Relaxed crystal structures

Pt2TlSb (P-6m2), relaxed in r2SCAN:
{"group": "P-6m2", "cell": {"a": 4.191, "c": 5.524}, "sites": [["Pt", "2g", 0, 0, 0.2556], ["Tl", "1c", "1/3", "2/3", 0], ["Sb", "1f", "2/3", "1/3", 0.5]]}

Pt2InSb (Pmma), relaxed in r2SCAN:
{"group": "Pmma", "cell": {"a": 5.501, "b": 4.137, "c": 7.173}, "sites": [["Pt", "2a", 0, 0, 0], ["Pt", "2d", 0, 0.5, 0.5], ["In", "2e", 0.25, 0, 0.3353], ["Sb", "2f", 0.25, 0.5, 0.8286]]}

IrPtSnSb (P3m1), relaxed in r2SCAN:
{"group": "P3m1", "cell": {"a": 4.085, "c": 5.524}, "sites": [["Ir", "1a", 0, 0, 0], ["Pt", "1a", 0, 0, 0.5017], ["Sn", "1b", "1/3", "2/3", 0.2456], ["Sb", "1c", "2/3", "1/3", 0.7666]]}

Pt2InSb (Pbcm), relaxed in r2SCAN:
{"group": "Pbcm", "cell": {"a": 8.329, "b": 7.14, "c": 5.5}, "sites": [["Pt", "4c", 0.1322, 0.25, 0], ["Pt", "4c", 0.6175, 0.25, 0], ["In", "4d", 0.1206, 0.5912, 0.25], ["Sb", "4d", 0.63, 0.5779, 0.25]]}

Pt2InSb (P-3m1), relaxed in r2SCAN:
{"group": "P-3m1", "cell": {"a": 4.153, "c": 10.969}, "sites": [["Pt", "1a", 0, 0, 0], ["Pt", "1b", 0, 0, 0.5], ["Pt", "2c", 0, 0, 0.2508], ["In", "2d", "1/3", "2/3", 0.1218], ["Sb", "2d", "1/3", "2/3", 0.6277]]}
